Relaxed structures from a DFT study of EtSH adsorbed on hydroxylated anatase TiO2(001), with 4.7 terminal OH per nm²

They can include metastable forms and reference structures, such as a clean host or a free molecule. Learned potentials proposed many of the starting structures, and made any amorphous part.

A slab (C2H18O78STi36), relaxed in r2SCAN+rVV10 with the first 63 atoms held:
135
Lattice="11.3252 0 0 0 11.3252 0 0 0 33" pbc="T T F"
H 8.209 0.358 5
H 1.219 0.565 5.51
H 5.074 3.08 5.616
O 7.602 0.597 5.709
H 11.316 2.146 5.725
O 0.296 0.587 5.818
O 3.492 0.589 5.821
H 3.692 1.567 5.768
H 7.426 2.144 5.76
O 11.254 3.138 5.788
O 4.137 3.077 5.883
O 7.269 3.125 5.881
O 0.017 5.879 6.621
O 3.733 5.895 6.627
O 7.56 5.909 6.598
O 11.28 9.149 6.622
O 3.805 9.166 6.598
O 7.571 9.197 6.658
Ti 11.31 4.165 7.205
Ti 3.755 10.856 7.22
Ti 7.536 10.867 7.233
Ti 3.772 4.221 7.28
Ti 7.527 4.213 7.252
Ti 11.322 10.812 7.269
Ti -0.001 7.499 7.414
Ti 3.772 7.538 7.405
Ti 7.549 7.511 7.417
O 9.453 11.131 7.65
O 5.666 11.151 7.643
O 1.909 3.917 7.657
O 9.411 4.004 7.693
O 5.644 4.198 7.778
O 5.663 7.532 7.775
O 9.434 7.519 7.785
O 1.884 7.566 7.78
O 1.871 10.9 7.752
O 3.765 3.738 9.233
O 7.541 3.722 9.218
O 11.323 3.737 9.187
O 7.551 11.246 9.197
O 11.315 11.25 9.237
O 3.781 11.277 9.204
O 3.774 7.502 9.328
O 7.546 7.479 9.333
O 11.324 7.494 9.337
Ti 1.874 3.714 9.639
Ti 9.431 3.734 9.633
Ti 5.655 11.305 9.639
Ti 9.438 11.298 9.65
Ti 5.659 3.75 9.663
Ti 1.887 7.501 9.727
Ti 5.658 7.518 9.728
Ti 9.437 7.51 9.728
Ti 1.89 11.271 9.658
O 1.877 1.839 10.058
O 5.665 1.846 10.059
O 9.434 1.844 10.06
O 1.883 5.615 10.093
O 5.657 5.631 10.125
O 9.435 5.617 10.103
O 1.894 9.389 10.119
O 5.66 9.404 10.093
O 9.427 9.398 10.096
O 5.64 11.283 11.605
O 9.46 11.295 11.645
O 1.902 3.724 11.662
O 5.665 3.72 11.695
O 9.383 3.725 11.662
O 1.88 7.511 11.669
O 5.656 7.521 11.7
O 9.447 7.505 11.694
O 1.868 11.294 11.665
Ti 1.861 9.414 12.049
Ti 5.668 9.409 12.033
Ti 9.475 9.413 12.048
Ti 5.644 1.824 12.077
Ti 1.88 1.867 12.098
Ti 9.417 1.87 12.084
Ti 1.883 5.614 12.085
Ti 5.669 5.587 12.119
Ti 9.42 5.594 12.117
O 3.77 9.415 12.44
O 7.562 9.413 12.427
O 3.757 1.822 12.529
O 7.535 1.782 12.49
O 11.307 1.867 12.509
O 3.781 5.626 12.521
O 11.319 5.552 12.51
O 0.01 9.377 12.47
O 7.531 5.646 12.563
O 5.657 1.449 13.984
O 1.894 6.021 13.975
O 1.88 9.372 14.015
O 9.456 9.397 13.999
O 5.671 9.486 13.988
O 1.876 1.79 14.091
O 9.389 1.823 14.076
O 9.439 5.739 14.069
O 5.63 5.751 14.12
Ti 3.792 9.423 14.34
Ti 7.575 9.402 14.334
Ti 3.775 1.426 14.51
Ti 7.538 1.403 14.464
Ti 11.307 1.538 14.475
Ti 0 5.985 14.473
Ti 3.771 6.083 14.469
Ti 0.026 9.37 14.452
Ti 7.552 6.035 14.562
O 11.223 11.195 14.901
O 11.218 7.663 15.065
O 3.824 7.768 15.108
O 7.538 7.756 15.103
O 7.625 11.066 15.112
O 3.685 11.06 15.155
O 4.059 2.49 15.908
O 7.186 2.506 15.901
O 0.325 4.954 15.896
O 3.367 4.967 15.888
H 3.838 3.464 15.974
O 7.591 5.062 16.028
O 11.248 2.456 16.103
H 0.13 3.985 16.065
H 7.527 4.071 16.069
H 2.406 4.915 16.06
H 6.245 2.503 16.156
H 1.86 10.377 16.744
H 10.632 2.176 16.788
H 1.96 7.611 16.788
S 0.758 9.669 17.061
H 10.996 7.051 17.708
C 1.545 8.131 17.65
H 2.36 8.419 18.315
C 0.504 7.291 18.368
H 0.954 6.349 18.683
H 0.12 7.806 19.249

A slab (C2H18O78STi36), relaxed in r2SCAN+rVV10 with the first 63 atoms held:
135
Lattice="11.3252 0 0 0 11.3252 0 0 0 33" pbc="T T F"
H 8.209 0.358 5
H 1.219 0.565 5.51
H 5.074 3.08 5.616
O 7.602 0.597 5.709
H 11.316 2.146 5.725
O 0.296 0.587 5.818
O 3.492 0.589 5.821
H 3.692 1.567 5.768
H 7.426 2.144 5.76
O 11.254 3.138 5.788
O 4.137 3.077 5.883
O 7.269 3.125 5.881
O 0.017 5.879 6.621
O 3.733 5.895 6.627
O 7.56 5.909 6.598
O 11.28 9.149 6.622
O 3.805 9.166 6.598
O 7.571 9.197 6.658
Ti 11.31 4.165 7.205
Ti 3.755 10.856 7.22
Ti 7.536 10.867 7.233
Ti 3.772 4.221 7.28
Ti 7.527 4.213 7.252
Ti 11.322 10.812 7.269
Ti -0.001 7.499 7.414
Ti 3.772 7.538 7.405
Ti 7.549 7.511 7.417
O 9.453 11.131 7.65
O 5.666 11.151 7.643
O 1.909 3.917 7.657
O 9.411 4.004 7.693
O 5.644 4.198 7.778
O 5.663 7.532 7.775
O 9.434 7.519 7.785
O 1.884 7.566 7.78
O 1.871 10.9 7.752
O 3.765 3.738 9.233
O 7.541 3.722 9.218
O 11.323 3.737 9.187
O 7.551 11.246 9.197
O 11.315 11.25 9.237
O 3.781 11.277 9.204
O 3.774 7.502 9.328
O 7.546 7.479 9.333
O 11.324 7.494 9.337
Ti 1.874 3.714 9.639
Ti 9.431 3.734 9.633
Ti 5.655 11.305 9.639
Ti 9.438 11.298 9.65
Ti 5.659 3.75 9.663
Ti 1.887 7.501 9.727
Ti 5.658 7.518 9.728
Ti 9.437 7.51 9.728
Ti 1.89 11.271 9.658
O 1.877 1.839 10.058
O 5.665 1.846 10.059
O 9.434 1.844 10.06
O 1.883 5.615 10.093
O 5.657 5.631 10.125
O 9.435 5.617 10.103
O 1.894 9.389 10.119
O 5.66 9.404 10.093
O 9.427 9.398 10.096
O 5.648 11.286 11.604
O 9.442 11.296 11.638
O 1.872 3.722 11.672
O 5.667 3.723 11.694
O 9.429 3.725 11.68
O 1.886 7.512 11.67
O 5.656 7.516 11.699
O 9.432 7.508 11.687
O 1.881 11.295 11.656
Ti 1.885 9.414 12.039
Ti 5.655 9.409 12.03
Ti 9.433 9.414 12.029
Ti 5.651 1.829 12.076
Ti 1.882 1.861 12.107
Ti 9.436 1.865 12.099
Ti 1.879 5.612 12.097
Ti 5.666 5.589 12.126
Ti 9.434 5.601 12.127
O 3.769 9.413 12.436
O 7.544 9.405 12.42
O 11.322 9.384 12.428
O 3.764 1.846 12.53
O 7.551 1.815 12.507
O 3.775 5.613 12.532
O 11.322 5.595 12.543
O 11.315 1.822 12.554
O 7.541 5.619 12.577
O 5.668 1.414 13.966
O 1.893 6.045 13.99
O 1.88 9.423 13.994
O 9.433 9.423 13.976
O 5.66 9.468 13.979
O 1.889 1.695 14.089
O 9.407 1.688 14.095
O 5.631 5.792 14.115
O 9.451 5.875 14.068
Ti 7.543 9.394 14.34
Ti 11.32 9.403 14.346
Ti 3.771 9.43 14.357
Ti 0.006 1.433 14.531
Ti 3.789 1.413 14.51
Ti 7.537 1.378 14.465
Ti 0.009 6.091 14.513
Ti 3.768 6.1 14.483
Ti 7.556 6.053 14.557
O 3.808 7.779 15.122
O 7.53 7.772 15.134
O 7.591 11.046 15.135
O 11.301 11.082 15.117
O 11.302 7.795 15.156
O 3.738 11.058 15.166
O 4.113 2.5 15.882
O 7.145 2.484 15.899
O 0.242 5.011 15.892
O 3.415 4.966 15.896
O 11.292 2.477 16.019
H 3.871 3.47 15.959
H 0.103 4.022 15.999
H 7.514 4.046 16.032
O 7.61 5.033 15.985
H 6.187 2.507 16.097
H 2.48 4.962 16.167
H 10.772 2.178 16.82
H 9.46 10.966 16.896
H 8.43 1.978 17.679
H 7.137 11.05 17.857
C 9.291 11.089 17.965
H 7.884 9.474 18.135
S 9.492 1.534 18.381
C 7.943 10.537 18.383
H 10.109 10.596 18.492
H 7.783 10.65 19.455

A slab (C2H18O78STi36), relaxed in r2SCAN+rVV10 with the first 63 atoms held:
135
Lattice="11.3252 0 0 0 11.3252 0 0 0 33" pbc="T T F"
H 8.209 0.358 5
H 1.219 0.565 5.51
H 5.074 3.08 5.616
O 7.602 0.597 5.709
H 11.316 2.146 5.725
O 0.296 0.587 5.818
O 3.492 0.589 5.821
H 3.692 1.567 5.768
H 7.426 2.144 5.76
O 11.254 3.138 5.788
O 4.137 3.077 5.883
O 7.269 3.125 5.881
O 0.017 5.879 6.621
O 3.733 5.895 6.627
O 7.56 5.909 6.598
O 11.28 9.149 6.622
O 3.805 9.166 6.598
O 7.571 9.197 6.658
Ti 11.31 4.165 7.205
Ti 3.755 10.856 7.22
Ti 7.536 10.867 7.233
Ti 3.772 4.221 7.28
Ti 7.527 4.213 7.252
Ti 11.322 10.812 7.269
Ti -0.001 7.499 7.414
Ti 3.772 7.538 7.405
Ti 7.549 7.511 7.417
O 9.453 11.131 7.65
O 5.666 11.151 7.643
O 1.909 3.917 7.657
O 9.411 4.004 7.693
O 5.644 4.198 7.778
O 5.663 7.532 7.775
O 9.434 7.519 7.785
O 1.884 7.566 7.78
O 1.871 10.9 7.752
O 3.765 3.738 9.233
O 7.541 3.722 9.218
O 11.323 3.737 9.187
O 7.551 11.246 9.197
O 11.315 11.25 9.237
O 3.781 11.277 9.204
O 3.774 7.502 9.328
O 7.546 7.479 9.333
O 11.324 7.494 9.337
Ti 1.874 3.714 9.639
Ti 9.431 3.734 9.633
Ti 5.655 11.305 9.639
Ti 9.438 11.298 9.65
Ti 5.659 3.75 9.663
Ti 1.887 7.501 9.727
Ti 5.658 7.518 9.728
Ti 9.437 7.51 9.728
Ti 1.89 11.271 9.658
O 1.877 1.839 10.058
O 5.665 1.846 10.059
O 9.434 1.844 10.06
O 1.883 5.615 10.093
O 5.657 5.631 10.125
O 9.435 5.617 10.103
O 1.894 9.389 10.119
O 5.66 9.404 10.093
O 9.427 9.398 10.096
O 5.646 11.285 11.602
O 9.441 11.296 11.638
O 1.871 3.722 11.672
O 5.668 3.722 11.694
O 9.429 3.725 11.68
O 1.883 7.511 11.672
O 5.658 7.517 11.699
O 9.43 7.509 11.687
O 1.884 11.294 11.656
Ti 1.883 9.413 12.041
Ti 5.656 9.409 12.031
Ti 9.432 9.414 12.03
Ti 5.653 1.827 12.076
Ti 1.883 1.859 12.107
Ti 9.436 1.864 12.099
Ti 1.877 5.61 12.097
Ti 5.664 5.588 12.124
Ti 9.434 5.601 12.126
O 3.769 9.414 12.437
O 7.543 9.413 12.424
O 11.321 9.392 12.43
O 3.766 1.849 12.53
O 7.552 1.813 12.508
O 3.775 5.618 12.529
O 11.321 5.599 12.542
O 11.316 1.82 12.551
O 7.539 5.622 12.574
O 5.669 1.401 13.964
O 1.893 6.02 13.997
O 1.879 9.42 13.994
O 9.432 9.414 13.974
O 5.66 9.467 13.982
O 1.891 1.688 14.086
O 9.408 1.693 14.094
O 5.63 5.785 14.114
O 9.449 5.87 14.068
Ti 7.544 9.398 14.346
Ti 11.317 9.405 14.349
Ti 3.771 9.429 14.356
Ti 0.005 1.429 14.527
Ti 3.79 1.41 14.508
Ti 7.539 1.373 14.467
Ti 0.007 6.091 14.515
Ti 3.769 6.096 14.482
Ti 7.554 6.054 14.551
O 3.805 7.773 15.117
O 7.526 7.768 15.129
O 7.599 11.046 15.146
O 11.293 11.081 15.117
O 11.305 7.79 15.153
O 3.735 11.056 15.165
O 4.12 2.501 15.877
O 7.137 2.492 15.89
O 0.221 5.023 15.911
O 3.429 4.967 15.906
O 11.307 2.487 16.004
H 3.877 3.47 15.954
H 0.117 4.026 15.984
H 7.486 4.043 16.007
O 7.603 5.031 15.983
H 6.176 2.502 16.082
H 2.497 4.969 16.184
H 10.782 2.218 16.815
H 9.393 4.241 17.582
H 8.454 1.767 17.663
S 9.521 1.994 18.454
H 7.132 3.828 18.619
C 9.291 3.806 18.576
H 10.139 4.142 19.174
C 7.971 4.19 19.214
H 7.892 5.278 19.268
H 7.882 3.779 20.22

A slab (C2H18O78STi36), relaxed in r2SCAN+rVV10 with the first 63 atoms held:
135
Lattice="11.3252 0 0 0 11.3252 0 0 0 33" pbc="T T F"
H 8.209 0.358 5
H 1.219 0.565 5.51
H 5.074 3.08 5.616
O 7.602 0.597 5.709
H 11.316 2.146 5.725
O 0.296 0.587 5.818
O 3.492 0.589 5.821
H 3.692 1.567 5.768
H 7.426 2.144 5.76
O 11.254 3.138 5.788
O 4.137 3.077 5.883
O 7.269 3.125 5.881
O 0.017 5.879 6.621
O 3.733 5.895 6.627
O 7.56 5.909 6.598
O 11.28 9.149 6.622
O 3.805 9.166 6.598
O 7.571 9.197 6.658
Ti 11.31 4.165 7.205
Ti 3.755 10.856 7.22
Ti 7.536 10.867 7.233
Ti 3.772 4.221 7.28
Ti 7.527 4.213 7.252
Ti 11.322 10.812 7.269
Ti -0.001 7.499 7.414
Ti 3.772 7.538 7.405
Ti 7.549 7.511 7.417
O 9.453 11.131 7.65
O 5.666 11.151 7.643
O 1.909 3.917 7.657
O 9.411 4.004 7.693
O 5.644 4.198 7.778
O 5.663 7.532 7.775
O 9.434 7.519 7.785
O 1.884 7.566 7.78
O 1.871 10.9 7.752
O 3.765 3.738 9.233
O 7.541 3.722 9.218
O 11.323 3.737 9.187
O 7.551 11.246 9.197
O 11.315 11.25 9.237
O 3.781 11.277 9.204
O 3.774 7.502 9.328
O 7.546 7.479 9.333
O 11.324 7.494 9.337
Ti 1.874 3.714 9.639
Ti 9.431 3.734 9.633
Ti 5.655 11.305 9.639
Ti 9.438 11.298 9.65
Ti 5.659 3.75 9.663
Ti 1.887 7.501 9.727
Ti 5.658 7.518 9.728
Ti 9.437 7.51 9.728
Ti 1.89 11.271 9.658
O 1.877 1.839 10.058
O 5.665 1.846 10.059
O 9.434 1.844 10.06
O 1.883 5.615 10.093
O 5.657 5.631 10.125
O 9.435 5.617 10.103
O 1.894 9.389 10.119
O 5.66 9.404 10.093
O 9.427 9.398 10.096
O 5.647 11.285 11.602
O 9.441 11.296 11.638
O 1.871 3.722 11.672
O 5.67 3.722 11.694
O 9.43 3.725 11.68
O 1.885 7.512 11.672
O 5.658 7.517 11.699
O 9.432 7.509 11.687
O 1.885 11.294 11.656
Ti 1.884 9.413 12.041
Ti 5.656 9.409 12.031
Ti 9.433 9.414 12.03
Ti 5.654 1.827 12.077
Ti 1.884 1.859 12.107
Ti 9.437 1.865 12.099
Ti 1.879 5.611 12.096
Ti 5.665 5.588 12.124
Ti 9.435 5.601 12.126
O 3.77 9.414 12.437
O 7.544 9.412 12.424
O 11.322 9.392 12.429
O 3.767 1.848 12.53
O 7.553 1.813 12.508
O 3.776 5.616 12.529
O 11.322 5.599 12.542
O 11.316 1.819 12.551
O 7.541 5.622 12.574
O 5.67 1.404 13.965
O 1.894 6.027 13.994
O 1.88 9.421 13.994
O 9.433 9.415 13.974
O 5.661 9.468 13.982
O 1.891 1.689 14.086
O 9.408 1.695 14.095
O 5.631 5.786 14.113
O 9.451 5.871 14.069
Ti 7.545 9.398 14.346
Ti 11.318 9.407 14.349
Ti 3.772 9.43 14.356
Ti 0.005 1.431 14.527
Ti 3.791 1.411 14.507
Ti 7.539 1.375 14.468
Ti 0.01 6.095 14.514
Ti 3.77 6.098 14.481
Ti 7.556 6.054 14.55
O 3.807 7.775 15.118
O 7.528 7.768 15.129
O 7.599 11.046 15.144
O 11.294 11.082 15.118
O 11.305 7.793 15.153
O 3.736 11.057 15.164
O 4.12 2.502 15.877
O 7.136 2.492 15.893
O 0.231 5.027 15.909
O 3.427 4.968 15.905
O 11.31 2.493 16.002
H 3.875 3.472 15.954
H 0.129 4.028 15.976
H 7.486 4.041 16.007
O 7.605 5.03 15.982
H 6.175 2.503 16.083
H 2.494 4.972 16.18
H 10.776 2.248 16.815
H 9.473 4.346 17.565
H 8.439 1.922 17.677
S 9.521 2.106 18.46
C 9.381 3.928 18.568
H 7.228 4.063 18.667
H 10.262 4.229 19.136
C 8.101 4.383 19.238
H 8.078 5.474 19.287
H 8.018 3.983 20.249
